Relaxed structures from a DFT study of interstitial Li at the intrinsic stacking fault on (111) in GaAs (F-43m)

They can include metastable forms, forms that only their symmetry keeps from distorting, and reference structures, such as a clean host or a free molecule. Many lattices were held, and may come from another functional. Learned potentials proposed many of the starting structures, and made any amorphous part.

A periodic cell with the fault and a point defect at one site (96 As, 96 Ga and 1 Li atoms, charge +1), relaxed in r2SCAN:
193
Lattice="12.0318 -6.9465 0 0 13.8931 0 0 0 26.2312" pbc="T T T"
As 6.015 -3.472 2.43
As 10.028 -3.473 2.435
As 0 0 2.433
As 4.011 0 2.433
As 8.021 -0.001 2.435
As 2.006 3.473 2.431
As 6.016 3.474 2.435
As 10.028 3.474 2.431
As 0 6.948 2.435
As 4.012 6.948 2.435
As 8.022 6.946 2.435
As 2.006 10.42 2.433
Ga 8.02 -4.63 3.242
Ga 2.006 -1.157 3.241
Ga 6.015 -1.159 3.246
Ga 10.028 -1.157 3.247
Ga 0.002 2.315 3.246
Ga 4.01 2.316 3.246
Ga 8.023 2.317 3.242
Ga 2.006 5.788 3.242
Ga 6.017 5.789 3.247
Ga 10.029 5.788 3.246
Ga 0 9.264 3.247
Ga 4.012 9.264 3.246
As 8.017 -4.628 5.701
As 2.007 -1.158 5.703
As 6.017 -1.161 5.708
As 10.028 -1.158 5.707
As 0.005 2.315 5.708
As 4.01 2.316 5.709
As 8.029 2.318 5.701
As 2.007 5.782 5.701
As 6.018 5.789 5.707
As 10.029 5.786 5.708
As 0 9.264 5.709
As 4.015 9.264 5.708
Ga 10.024 -5.786 6.497
Ga 4.008 -2.313 6.52
Ga 8.024 -2.315 6.521
Ga 2.008 1.152 6.52
Ga 6.023 1.16 6.498
Ga 10.029 1.156 6.522
Ga 0.001 4.632 6.521
Ga 4.015 4.632 6.522
Ga 8.022 4.631 6.521
Ga 2.008 8.099 6.498
Ga 6.018 8.103 6.522
Ga 0.007 11.58 6.52
As 9.977 -5.761 8.959
As 4.006 -2.313 8.992
As 8.015 -2.312 8.98
As 2.006 1.15 8.992
As 6.066 1.185 8.959
As 10.034 1.16 8.98
As 0.001 4.622 8.98
As 4.012 4.623 8.98
As 8.029 4.634 8.98
As 2.006 8.047 8.959
As 6.01 8.107 8.98
As 0.007 11.581 8.992
Ga 11.95 -6.899 9.768
Ga 6.019 -3.475 9.817
Ga 10.021 -3.456 9.812
Ga 4.094 0.046 9.768
Ga 8.04 -0.005 9.812
Ga 12.02 -0.015 9.812
Ga 2.007 3.474 9.817
Ga 6.023 3.49 9.812
Ga 10.026 3.471 9.817
Ga 4.024 6.932 9.812
Ga 8.003 6.941 9.812
Ga 2.007 10.324 9.768
Li 2.005 -1.158 11.023
As 10.027 -3.468 12.277
As 4.026 0.009 12.281
As 8.025 -0.007 12.277
As 12.024 -0.004 12.277
As 2.004 3.484 12.28
As 6.013 3.479 12.277
As 10.015 3.465 12.28
As 4.016 6.943 12.277
As 8.015 6.94 12.277
As 12.014 6.955 12.281
As 2.004 10.399 12.281
As 6.024 10.412 12.28
Ga 8.021 -2.318 13.119
Ga 12.029 -2.316 13.119
Ga 2.004 1.186 13.129
Ga 6.05 1.176 13.122
Ga 10.024 1.154 13.119
Ga 4.01 4.631 13.12
Ga 8.018 4.629 13.119
Ga 12.005 4.615 13.128
Ga 2.004 8.062 13.123
Ga 6.015 8.101 13.119
Ga 9.989 8.123 13.122
Ga 4.034 11.561 13.129
As 10.024 -5.789 15.579
As 8.021 -2.317 15.579
As 2.005 1.157 15.583
As 6.016 1.157 15.579
As 10.025 1.156 15.579
As -0.001 4.63 15.579
As 4.01 4.63 15.579
As 8.02 4.63 15.579
As 12.03 4.629 15.583
As 2.005 8.102 15.58
As 6.015 8.102 15.579
As 4.011 11.576 15.584
Ga 12.029 -6.947 16.4
Ga 10.026 -3.472 16.404
Ga 4.012 0 16.402
Ga 8.023 -0.003 16.404
Ga 12.03 -0.002 16.403
Ga 2.005 3.477 16.404
Ga 6.015 3.474 16.403
Ga 10.022 3.469 16.404
Ga 4.012 6.944 16.404
Ga 8.019 6.944 16.404
Ga 2.005 10.417 16.402
Ga 6.02 10.416 16.403
As 12.029 6.946 18.85
As 10.025 -3.474 18.853
As 4.01 0 18.851
As 8.02 0 18.853
As 2.004 3.473 18.853
As 6.015 3.472 18.852
As 10.026 3.473 18.853
As -0.001 6.945 18.852
As 4.009 6.946 18.853
As 8.02 6.947 18.853
As 2.004 10.418 18.851
As 6.014 10.419 18.852
Ga 8.02 -4.631 19.671
Ga 2.004 -1.158 19.667
Ga 6.016 -1.159 19.67
Ga 10.026 -1.158 19.67
Ga -0.001 2.315 19.67
Ga 4.01 2.316 19.67
Ga 8.02 2.315 19.671
Ga 2.004 5.789 19.671
Ga 6.015 5.788 19.669
Ga 10.025 5.788 19.67
Ga -0.001 9.26 19.67
Ga 4.01 9.261 19.67
As 8.021 -4.631 22.123
As 2.005 -1.157 22.12
As 6.015 -1.157 22.123
As 10.026 -1.157 22.122
As -0.001 2.316 22.123
As 4.01 2.316 22.123
As 8.021 2.316 22.123
As 2.005 5.789 22.123
As 6.016 5.789 22.122
As 10.026 5.789 22.123
As 0 9.262 22.123
As 4.01 9.262 22.123
Ga 10.026 -5.788 22.939
Ga 4.01 -2.314 22.937
Ga 8.021 -2.315 22.939
Ga 2.005 1.158 22.937
Ga 6.016 1.158 22.939
Ga 10.026 1.158 22.939
Ga 0 4.632 22.939
Ga 4.011 4.632 22.938
Ga 8.021 4.632 22.939
Ga 2.005 8.105 22.939
Ga 6.016 8.105 22.938
Ga 0 11.578 22.937
As 10.027 -5.788 25.394
As 4.01 -2.314 25.392
As 8.022 -2.315 25.394
As 2.006 1.158 25.392
As 6.016 1.159 25.394
As 10.027 1.158 25.394
As 0 4.633 25.394
As 4.011 4.632 25.394
As 8.021 4.632 25.394
As 2.006 8.105 25.394
As 6.016 8.105 25.393
As 0.001 11.579 25.392
Ga 6.016 -3.472 26.204
Ga 10.028 -3.472 26.208
Ga 0.001 0.001 26.206
Ga 4.012 0.001 26.207
Ga 8.021 0 26.208
Ga 2.006 3.474 26.205
Ga 6.016 3.474 26.209
Ga 10.028 3.475 26.205
Ga 0 6.949 26.209
Ga 4.012 6.948 26.208
Ga 8.022 6.947 26.208
Ga 2.006 10.421 26.207

A periodic cell with the fault and a point defect at one site (96 As, 96 Ga and 1 Li atoms, charge +1), relaxed in r2SCAN:
193
Lattice="12.0318 -6.9465 0 0 13.8931 0 0 0 26.2312" pbc="T T T"
Ga 6.016 3.474 0.12
As 6.016 -3.472 2.446
As 10.026 -3.472 2.444
As 0 0.001 2.445
As 4.011 -0.001 2.442
As 8.02 -0.002 2.441
As 2.003 3.476 2.442
As 10.028 3.477 2.442
As 0 6.948 2.445
As 4.007 6.948 2.442
As 8.023 6.948 2.442
As 2.005 10.421 2.443
As 6.016 3.474 2.524
Ga 8.022 -4.628 3.264
Ga 12.03 -4.63 3.264
Ga 2.004 -1.158 3.264
Ga 6.016 -1.158 3.267
Ga 10.028 -1.158 3.264
Ga 3.987 2.303 3.281
Ga 8.045 2.303 3.28
Ga 2.004 5.791 3.267
Ga 6.015 5.817 3.281
Ga 10.028 5.791 3.267
Ga 0.002 9.263 3.264
Ga 4.01 9.265 3.264
As 8.02 -4.63 5.716
As 2.005 -1.155 5.716
As 6.015 -1.158 5.717
As 10.025 -1.156 5.716
As 0 2.317 5.716
As 4.007 2.315 5.728
As 8.024 2.315 5.727
As 12.031 2.317 5.716
As 2.003 5.791 5.717
As 6.015 5.794 5.728
As 10.027 5.791 5.717
As 4.01 9.263 5.716
Ga 10.026 -5.786 6.534
Ga 4.009 -2.315 6.535
Ga 8.022 -2.314 6.534
Ga 12.03 -2.315 6.534
Ga 2.001 1.158 6.541
Ga 6.016 1.156 6.537
Ga 10.03 1.158 6.54
Ga 4.007 4.635 6.537
Ga 8.024 4.635 6.537
Ga 2.005 8.107 6.534
Ga 6.015 8.11 6.54
Ga 0.001 11.579 6.534
As 10.026 -5.787 8.986
As 4.009 -2.314 8.986
As 8.021 -2.315 8.986
As 2.003 1.158 8.991
As 6.015 1.158 8.988
As 10.027 1.158 8.99
As -0.001 4.632 8.986
As 4.009 4.633 8.988
As 8.021 4.633 8.988
As 2.005 8.106 8.986
As 6.015 8.108 8.99
As 0 11.579 8.986
Ga 12.03 -6.946 9.808
Ga 6.016 -3.469 9.808
Ga 10.026 -3.472 9.809
Ga 4.01 0 9.809
Ga 8.021 0 9.808
Ga 2.004 3.475 9.808
Ga 6.015 3.475 9.805
Ga 10.027 3.475 9.808
Ga 0.002 6.947 9.808
Ga 4.01 6.949 9.808
Ga 8.022 6.949 9.808
Ga 2.005 10.421 9.809
As 12.029 -6.945 12.275
As 6.014 -3.47 12.276
As 10.025 -3.471 12.276
As 4.009 0.001 12.275
As 8.019 0.001 12.275
As 2.003 3.476 12.275
As 6.014 3.476 12.273
As 10.025 3.476 12.275
As -0.001 6.948 12.275
As 4.008 6.949 12.275
As 8.02 6.949 12.274
As 2.003 10.422 12.276
Ga 10.024 -5.786 13.098
Ga 4.008 -2.313 13.098
Ga 8.019 -2.314 13.098
Ga 12.03 -2.314 13.098
Ga 2.003 1.159 13.094
Ga 6.014 1.16 13.095
Ga 10.024 1.16 13.093
Ga 4.008 4.633 13.095
Ga 8.019 4.633 13.095
Ga 12.029 4.633 13.098
Ga 2.003 8.106 13.098
Ga 6.014 8.106 13.094
As 10.025 -5.787 15.568
As 4.009 -2.313 15.568
As 8.021 -2.313 15.568
As 2.006 1.159 15.563
As 6.016 1.159 15.565
As 10.025 1.16 15.562
As 0 4.632 15.568
As 4.01 4.633 15.565
As 8.021 4.633 15.565
As 2.005 8.106 15.568
As 6.015 8.105 15.562
As -0.001 11.579 15.568
Ga 6.016 -3.474 16.376
Ga 10.027 -3.471 16.382
Ga 0.002 0.003 16.377
Ga 4.01 0.003 16.38
Ga 8.022 0.003 16.38
Ga 12.029 0.003 16.377
Ga 2.007 3.473 16.38
Ga 6.016 3.475 16.374
Ga 10.025 3.473 16.38
Ga 4.012 6.948 16.38
Ga 8.019 6.948 16.38
Ga 2.005 10.422 16.383
As 10.027 -3.472 18.841
As 0.007 0.006 18.835
As 4.008 0.002 18.841
As 8.024 0.003 18.841
As 12.025 0.006 18.835
As 2.006 3.471 18.841
As 6.016 3.474 18.835
As 10.026 3.472 18.841
As 4.013 6.949 18.841
As 8.019 6.949 18.841
As 2.005 10.421 18.841
As 6.016 10.412 18.834
Ga 6.017 -1.164 19.626
Ga 4.016 2.319 19.649
Ga 8.017 2.319 19.649
Ga 2 5.793 19.627
Ga 6.016 5.785 19.649
Ga 10.032 5.793 19.628
Ga 8.024 -4.629 19.656
Ga 12.03 -4.628 19.657
Ga 2.006 -1.158 19.657
Ga 10.027 -1.158 19.656
Ga 0.002 9.265 19.656
Ga 4.009 9.264 19.657
As 2.014 -1.153 22.116
As 6.016 -1.234 22.089
As 10.018 -1.154 22.116
As 0.008 2.322 22.116
As 4.016 2.318 22.122
As 8.017 2.318 22.122
As 12.024 2.321 22.116
As 1.942 5.826 22.09
As 6.016 5.784 22.122
As 10.09 5.826 22.09
As 4.009 9.253 22.116
As 8.023 9.252 22.116
Ga 8.039 -2.334 22.95
Ga 6.017 1.031 22.895
Ga 3.906 4.693 22.898
Ga 8.127 4.693 22.898
Ga 0.024 11.573 22.95
Ga 3.994 11.56 22.95
Ga 10.035 -5.766 22.95
Ga 12.009 -2.32 22.95
Ga 2.002 1.156 22.952
Ga 10.031 1.156 22.952
Ga 1.998 8.127 22.95
Ga 6.016 8.11 22.952
Li 6.016 3.46 23.761
As 10.026 -5.79 25.401
As 4.011 -2.314 25.4
As 8.02 -2.314 25.4
As 1.999 1.155 25.4
As 6.016 1.161 25.393
As 10.033 1.155 25.4
As 0.001 4.632 25.401
As 4.015 4.629 25.394
As 8.017 4.629 25.394
As 2.006 8.104 25.401
As 6.016 8.113 25.401
As -0.001 11.579 25.4
Ga 6.016 -3.467 26.228
Ga 10.027 -3.473 26.224
Ga 3.999 0 26.221
Ga 8.034 0 26.221
Ga 2 3.465 26.222
Ga 10.033 3.464 26.221
Ga 0.005 6.945 26.228
Ga 12.028 6.945 26.228
Ga 4.017 6.958 26.221
Ga 8.016 6.958 26.222
Ga 2.006 10.421 26.224

A periodic cell with the fault and a point defect at one site (96 As, 96 Ga and 1 Li atoms, charge +1), relaxed in r2SCAN:
193
Lattice="12.0318 -6.9465 0 0 13.8931 0 0 0 26.2312" pbc="T T T"
Li 2.006 1.158 1.615
As 10.014 -3.466 2.436
As 8.029 0.004 2.436
As 12.024 0.004 2.435
As 6.03 3.48 2.435
As 10.027 3.464 2.435
As 4.019 6.951 2.435
As 8.014 6.951 2.435
As 2.006 10.404 2.436
As 6.016 10.41 2.435
As 4.047 -0.021 2.454
As 2.007 3.514 2.453
As 11.997 6.926 2.453
Ga 11.995 -4.608 3.295
Ga 6.071 -1.19 3.287
Ga 10.028 -1.155 3.271
Ga 4.05 2.338 3.296
Ga 8.024 2.314 3.271
Ga 12.03 2.314 3.271
Ga 6.016 5.791 3.27
Ga 9.974 5.757 3.286
Ga 2.006 5.851 3.287
Ga 4.014 9.261 3.271
Ga 8.02 9.26 3.271
Ga 2.007 12.691 3.295
As 8.019 -4.63 5.721
As 12.03 -4.631 5.735
As 6.016 -1.159 5.73
As 10.025 -1.157 5.721
As 4.015 2.317 5.735
As 8.024 2.316 5.72
As 2.005 5.789 5.73
As 6.019 5.79 5.72
As 10.027 5.789 5.729
As 0 9.259 5.72
As 4.011 9.259 5.721
As 2.005 12.733 5.735
Ga 8.026 -2.318 6.547
Ga 12.027 -2.311 6.547
Ga 2.007 1.158 6.546
Ga 6.025 1.158 6.547
Ga 10.028 1.157 6.544
Ga 4.016 4.637 6.547
Ga 8.019 4.629 6.546
Ga 12.03 4.623 6.546
Ga 2.006 8.108 6.547
Ga 6.017 8.104 6.544
Ga 10.019 8.106 6.546
Ga 4.013 11.57 6.547
As 10.025 -5.789 8.994
As 4.011 -2.317 8.995
As 8.021 -2.316 8.994
As 2.005 1.158 8.993
As 6.016 1.157 8.994
As 10.026 1.157 8.993
As -0.001 4.632 8.995
As 4.011 4.632 8.994
As 8.021 4.631 8.994
As 2.005 8.104 8.994
As 6.016 8.104 8.992
As -0.001 11.576 8.994
Ga 6.017 -3.474 9.818
Ga 10.026 -3.473 9.817
Ga -0.001 -0.001 9.815
Ga 4.011 -0.001 9.817
Ga 8.022 0 9.818
Ga 2.005 3.474 9.817
Ga 6.016 3.473 9.818
Ga 10.026 3.472 9.817
Ga -0.001 6.948 9.818
Ga 4.011 6.948 9.818
Ga 8.02 6.946 9.817
Ga 2.005 10.419 9.818
As 12.03 -6.946 12.279
As 6.014 -3.473 12.281
As 10.025 -3.473 12.28
As 4.009 0.001 12.28
As 8.02 0.001 12.28
As 12.03 0 12.281
As 2.003 3.474 12.28
As 6.014 3.474 12.281
As 10.025 3.473 12.28
As 4.009 6.947 12.281
As 8.019 6.947 12.28
As 2.004 10.42 12.281
Ga 10.024 -5.789 13.104
Ga 4.009 -2.315 13.104
Ga 8.019 -2.315 13.104
Ga 12.029 -2.315 13.104
Ga 2.003 1.158 13.103
Ga 6.014 1.158 13.104
Ga 10.025 1.158 13.105
Ga 4.008 4.631 13.104
Ga 8.019 4.631 13.104
Ga 12.03 4.631 13.104
Ga 2.003 8.104 13.104
Ga 6.014 8.104 13.105
As 10.025 -5.787 15.569
As 4.008 -2.314 15.57
As 8.019 -2.314 15.57
As 12.03 -2.314 15.57
As 2.003 1.159 15.569
As 6.014 1.159 15.57
As 10.024 1.159 15.57
As 4.009 4.633 15.57
As 8.02 4.632 15.569
As 12.03 4.632 15.569
As 2.004 8.106 15.57
As 6.014 8.105 15.57
Ga 12.03 -6.945 16.384
Ga 6.014 -3.472 16.385
Ga 10.025 -3.472 16.386
Ga 4.009 0.002 16.386
Ga 8.02 0.001 16.386
Ga 12.03 0.002 16.385
Ga 2.004 3.475 16.385
Ga 6.015 3.475 16.384
Ga 10.025 3.475 16.386
Ga 4.009 6.948 16.386
Ga 8.02 6.948 16.386
Ga 2.004 10.421 16.386
As 12.029 -6.946 18.841
As 6.014 -3.473 18.841
As 10.023 -3.472 18.841
As 4.009 0 18.842
As 8.02 0.001 18.841
As 12.029 0 18.841
As 2.004 3.475 18.842
As 6.016 3.475 18.84
As 10.025 3.474 18.841
As 4.009 6.947 18.842
As 8.019 6.947 18.841
As 2.003 10.418 18.841
Ga 12.029 -4.63 19.649
Ga 4.011 2.318 19.648
Ga 2.004 12.734 19.648
Ga 8.019 -4.631 19.654
Ga 6.016 -1.158 19.653
Ga 10.025 -1.157 19.654
Ga 8.021 2.316 19.654
Ga 12.03 2.315 19.654
Ga 2.004 5.791 19.653
Ga 6.015 5.79 19.654
Ga 10.024 5.789 19.653
Ga 4.01 9.262 19.654
As 12.021 -4.626 22.111
As 6.018 -1.159 22.112
As 10.024 -1.156 22.113
As 4.019 2.321 22.11
As 8.022 2.316 22.113
As 12.03 2.314 22.113
As 2.004 5.792 22.113
As 6.016 5.79 22.113
As 10.022 5.787 22.113
As 4.01 9.26 22.113
As 8.018 9.263 22.113
As 2.004 12.725 22.111
Ga 4.015 -2.318 22.923
Ga 8.022 -2.317 22.929
Ga 2.005 1.158 22.863
Ga 6.021 1.154 22.923
Ga 10.026 1.158 22.93
Ga -0.001 4.638 22.923
Ga 4.009 4.639 22.923
Ga 8.018 4.63 22.929
Ga 12.024 4.628 22.924
Ga 2.004 8.108 22.929
Ga 6.015 8.104 22.93
Ga 10.019 8.1 22.923
As 2.005 1.158 25.348
As 8.022 -2.317 25.389
As 12.019 -2.305 25.384
As 6.03 1.163 25.384
As 10.026 1.157 25.39
As 4.022 4.641 25.384
As 8.019 4.63 25.389
As 12.028 4.616 25.385
As 2.005 8.106 25.389
As 6.015 8.104 25.39
As 10.011 8.109 25.385
As 4.013 11.562 25.384
Ga 6.024 -3.477 26.209
Ga 10.024 -3.472 26.211
Ga 4.051 -0.024 26.179
Ga 8.028 -0.005 26.209
Ga 2.005 3.52 26.179
Ga 6.018 3.474 26.21
Ga 10.018 3.469 26.209
Ga 8.013 6.941 26.209
Ga 11.992 6.924 26.179
Ga 0.001 6.955 26.209
Ga 4.009 6.955 26.209
Ga 2.005 10.417 26.21

A periodic cell with the fault and a point defect at one site (96 As, 96 Ga and 1 Li atoms, charge +1), relaxed in r2SCAN:
193
Lattice="12.0318 -6.9465 0 0 13.8931 0 0 0 26.2312" pbc="T T T"
Li 4.004 2.319 0.802
As 6.015 -3.471 2.444
As 10.027 -3.473 2.443
As 4.01 0.004 2.436
As 8.028 -0.003 2.442
As 2.008 3.472 2.437
As 6.012 3.472 2.435
As 10.026 3.474 2.443
As 0.001 6.947 2.444
As 8.02 6.947 2.443
As 12.026 6.944 2.442
As 4.01 6.955 2.443
As 2.005 10.422 2.444
Ga 8.021 -4.63 3.269
Ga 12.025 -4.64 3.265
Ga 6.028 -1.156 3.264
Ga 10.032 -1.16 3.269
Ga 8.027 2.307 3.263
Ga 2.011 5.8 3.265
Ga 6.011 5.799 3.263
Ga 10.021 5.787 3.269
Ga 0 9.263 3.27
Ga 4.011 9.269 3.27
Ga 1.994 12.736 3.265
Ga 4.01 2.316 3.394
As 8.02 -4.631 5.719
As 12.028 -4.629 5.716
As 6.014 -1.162 5.716
As 10.026 -1.157 5.719
As 8.022 2.319 5.715
As 2.001 5.789 5.716
As 6.019 5.788 5.715
As 10.026 5.789 5.719
As -0.001 9.262 5.72
As 4.01 9.262 5.72
As 2.006 12.732 5.716
As 4.009 2.315 5.798
Ga 8.023 -2.317 6.539
Ga 12.03 -2.315 6.541
Ga 10.027 1.158 6.538
Ga 8.023 4.632 6.541
Ga 12.03 4.629 6.539
Ga 2.005 8.106 6.539
Ga 6.016 8.105 6.539
Ga 10.023 8.104 6.539
Ga 4.01 11.576 6.542
Ga 1.98 1.144 6.555
Ga 6.039 1.143 6.554
Ga 4.01 4.658 6.554
As 10.026 -5.79 8.99
As 8.02 -2.316 8.989
As 12.03 -2.316 8.99
As 2.001 1.155 9.001
As 6.019 1.154 9
As 10.026 1.158 8.989
As 4.01 4.634 9
As 8.022 4.631 8.991
As 2.005 8.103 8.989
As 6.016 8.102 8.989
As 0 11.577 8.99
As 4.01 11.576 8.991
Ga 10.025 -3.475 9.814
Ga 4.011 -0.004 9.816
Ga 8.026 -0.003 9.818
Ga 2.003 3.474 9.816
Ga 6.019 3.474 9.815
Ga 10.028 3.472 9.814
Ga 0 6.947 9.812
Ga 8.021 6.947 9.814
Ga 12.027 6.943 9.82
Ga 4.01 6.95 9.819
Ga 2.004 10.418 9.814
Ga 6.017 10.418 9.812
As 10.026 -3.476 12.278
As 4.01 -0.003 12.28
As 8.023 -0.004 12.281
As 2.004 3.471 12.279
As 6.016 3.47 12.279
As 10.026 3.471 12.278
As 0 6.943 12.277
As 4.01 6.945 12.282
As 8.02 6.944 12.279
As 12.029 6.943 12.283
As 2.005 10.417 12.278
As 6.016 10.416 12.277
Ga 8.02 -2.32 13.103
Ga 12.03 -2.318 13.102
Ga 2.004 1.155 13.102
Ga 6.016 1.154 13.102
Ga 10.028 1.155 13.102
Ga 4.011 4.628 13.101
Ga 8.021 4.628 13.102
Ga 2.003 8.102 13.103
Ga 6.016 8.102 13.103
Ga 10.024 8.102 13.104
Ga -0.001 11.574 13.103
Ga 4.011 11.573 13.102
As 10.026 -5.79 15.57
As 8.022 -2.317 15.569
As 2.007 1.157 15.568
As 6.016 1.156 15.568
As 10.028 1.157 15.569
As 0 4.63 15.569
As 4.011 4.629 15.568
As 8.022 4.63 15.569
As 2.005 8.104 15.57
As 6.017 8.104 15.57
As 0 11.576 15.57
As 4.011 11.575 15.569
Ga 6.017 -3.474 16.385
Ga 10.027 -3.474 16.387
Ga 0.001 -0.001 16.381
Ga 4.012 -0.002 16.383
Ga 8.022 -0.001 16.382
Ga 2.006 3.472 16.384
Ga 6.018 3.472 16.382
Ga 10.027 3.472 16.386
Ga 0.001 6.945 16.386
Ga 4.012 6.944 16.382
Ga 8.021 6.946 16.387
Ga 2.006 10.419 16.386
As 6.016 -3.472 18.843
As 10.026 -3.473 18.843
As 0.001 0.001 18.837
As 4.01 0 18.84
As 8.019 0.001 18.838
As 2.004 3.474 18.841
As 6.017 3.474 18.84
As 10.026 3.473 18.843
As 0 6.947 18.843
As 4.01 6.945 18.838
As 8.02 6.947 18.843
As 2.005 10.421 18.843
Ga 10.024 -1.156 19.65
Ga 4.011 2.317 19.646
Ga 10.029 5.791 19.649
Ga 4.011 9.26 19.649
Ga 8.021 -4.63 19.655
Ga 2.005 -1.155 19.653
Ga 6.016 -1.155 19.653
Ga 0.001 2.315 19.653
Ga 8.021 2.315 19.653
Ga 2.007 5.789 19.653
Ga 6.015 5.789 19.653
Ga 0 9.263 19.655
As 8.021 -4.63 22.115
As 2.002 -1.154 22.115
As 6.018 -1.155 22.115
As 10.019 -1.152 22.108
As -0.001 2.314 22.115
As 4.01 2.317 22.108
As 8.021 2.314 22.115
As 2.008 5.791 22.115
As 6.013 5.791 22.115
As 10.033 5.794 22.108
As 0 9.263 22.115
As 4.01 9.255 22.108
Ga 10.024 -5.786 22.93
Ga 8.021 -2.316 22.93
Ga 12.027 -2.311 22.9
Ga 2.01 1.163 22.923
Ga 6.011 1.162 22.923
Ga 10.029 1.161 22.93
Ga 4.011 4.627 22.923
Ga 8.026 4.635 22.901
Ga 2.004 8.107 22.93
Ga 6.018 8.107 22.93
Ga 0 11.577 22.93
Ga 4.011 11.573 22.9
As 10.034 -5.782 25.389
As 8.011 -2.311 25.389
As 11.965 -2.276 25.363
As 2.01 1.163 25.395
As 6.012 1.162 25.394
As 10.019 1.165 25.389
As 4.01 4.628 25.395
As 8.085 4.67 25.363
As 2.003 8.096 25.39
As 6.016 8.097 25.389
As 4.009 11.504 25.363
As 0.008 11.584 25.389
Ga 12.029 -6.946 26.225
Ga 10.001 -3.477 26.224
Ga 4.011 -0.122 26.17
Ga 8.025 -0.001 26.224
Ga 12.024 0.025 26.224
Ga 1.896 3.539 26.17
Ga 6.122 3.536 26.17
Ga 10.05 3.47 26.223
Ga 4.01 6.953 26.225
Ga 8.028 6.971 26.223
Ga 1.988 10.403 26.224
Ga 6.031 10.404 26.224
